Relaxed surfaces of CdAlBiTe (R3m)

Miller indices refer to the conventional cell with roughly a = 4.6 Å, c = 22.8 Å. A slab's termination, or an adsorbate's site, needn't be the most stable one. Unless it was free, the lattice is the bulk crystal's, which may come from another functional.

A (11-20) slab (7 Al, 7 Bi, 7 Cd and 7 Te atoms), relaxed in r2SCAN+rVV10:
28
Lattice="7.8334 0 0 2.6111 7.462 0 0 0 28.0279" pbc="T T F"
Bi 7.977 3.022 6.941
Te 5.228 6.307 6.986
Cd 0.306 0.319 7.758
Al 5.576 3.877 7.858
Cd 6.437 7.349 9.334
Al 9.01 3.682 9.399
Te 9.078 6.342 9.502
Bi 3.784 2.75 9.552
Bi 7.787 2.835 11.734
Te 5.161 6.315 11.703
Al 5.157 3.649 11.777
Cd 10.382 7.447 11.773
Bi 3.835 2.785 14.014
Al 9.072 3.687 14.014
Te 9.067 6.342 14.014
Cd 6.427 7.393 14.014
Bi 7.787 2.835 16.294
Al 5.157 3.649 16.251
Te 5.161 6.315 16.325
Cd 10.382 7.447 16.255
Bi 3.784 2.75 18.476
Te 9.078 6.342 18.526
Al 9.01 3.682 18.629
Cd 6.437 7.349 18.694
Al 5.576 3.877 20.17
Cd 0.306 0.319 20.27
Te 5.228 6.307 21.042
Bi 7.977 3.022 21.087

A (01-18) slab (7 Al, 7 Bi, 7 Cd and 7 Te atoms), relaxed in r2SCAN+rVV10 with the first 12 atoms held:
28
Lattice="4.5226 0 0 0 12.8363 0 0 0 28.2963" pbc="T T F"
Te 0 1.667 11.784
Cd 2.261 3.369 11.921
Al 2.261 9.773 11.9
Bi 0 8.21 11.959
Te 2.261 11.316 14.061
Cd 0 0.182 14.198
Bi 2.261 5.023 14.236
Al 0 6.586 14.177
Te 0 8.129 16.337
Bi 0 1.836 16.513
Al 2.261 3.399 16.454
Cd 2.261 9.832 16.474
Te 0 7.925 6.941
Bi 0 1.537 7.214
Cd 2.261 9.3 7.789
Al 2.261 2.812 8.062
Te 2.261 4.945 9.546
Cd 0 6.742 9.474
Al 0 0.121 9.593
Bi 2.261 11.395 9.699
Te 2.261 5.015 18.586
Al 0 0.219 18.76
Bi 2.261 11.512 18.761
Cd 0 6.805 18.882
Cd 2.261 2.876 20.309
Al 2.261 9.42 20.494
Te 0 1.488 21.109
Bi 0 8.168 21.389

A (01-15) slab (5 Al, 5 Bi, 5 Cd and 5 Te atoms), relaxed in r2SCAN+rVV10 with the first 8 atoms held:
20
Lattice="4.5226 0 0 2.2613 9.9143 0 0 0 27.9997" pbc="T T F"
Cd 4.523 9.52 11.668
Te 2.261 7.832 11.926
Al 4.523 3.255 13.126
Bi 2.261 1.747 13.542
Cd 2.261 6.941 14.616
Te 4.523 5.253 14.874
Al 2.261 0.676 16.074
Bi 2.261 9.083 16.49
Bi 2.261 6.524 7.373
Al 4.523 7.911 7.931
Te 2.261 0.46 8.779
Cd 4.523 2.039 9.322
Al 2.261 5.919 10.077
Bi 4.523 4.468 10.666
Te 2.261 2.772 17.674
Cd 4.523 4.6 17.741
Al 2.261 7.917 19.075
Bi 4.523 6.49 19.792
Cd 2.261 1.066 19.856
Te 2.261 9.87 20.949

A (10-14) slab (10 Al, 10 Bi, 10 Cd and 10 Te atoms), relaxed in r2SCAN+rVV10 with the first 20 atoms held:
40
Lattice="9.0453 0 0 0 9.1079 0 0 0 30.519" pbc="T T F"
Bi 0 2.338 12.017
Bi 4.523 2.338 12.017
Te 0 6.716 12.14
Te 4.523 6.716 12.14
Cd 0 0.008 13.648
Cd 4.523 0.008 13.648
Al 0 4.541 13.662
Al 4.523 4.541 13.662
Bi 2.261 4.584 15.225
Bi 6.784 4.584 15.225
Te 2.261 8.962 15.349
Te 6.784 8.962 15.349
Cd 2.261 2.253 16.857
Cd 6.784 2.253 16.857
Al 2.261 6.787 16.871
Al 6.784 6.787 16.871
Bi 0 6.83 18.434
Bi 4.523 6.83 18.434
Te 0 2.1 18.558
Te 4.523 2.1 18.558
Bi 2.596 0.135 8.647
Bi 6.444 0.128 8.65
Al 9.042 0.19 8.835
Te 7.149 4.448 8.849
Cd 4.523 4.465 8.839
Te 1.897 4.453 8.852
Al 2.236 2.264 10.434
Al 6.809 2.26 10.434
Cd 6.818 6.944 10.403
Cd 2.228 6.951 10.403
Al 0.055 8.97 20.139
Al 4.467 8.969 20.14
Cd 0.16 4.575 20.152
Cd 4.363 4.577 20.153
Al 6.778 2.177 20.713
Te 6.784 4.486 21.733
Bi 6.783 8.872 21.739
Bi 2.261 0.346 21.777
Te 2.261 4.041 21.961
Cd 2.261 6.726 21.986
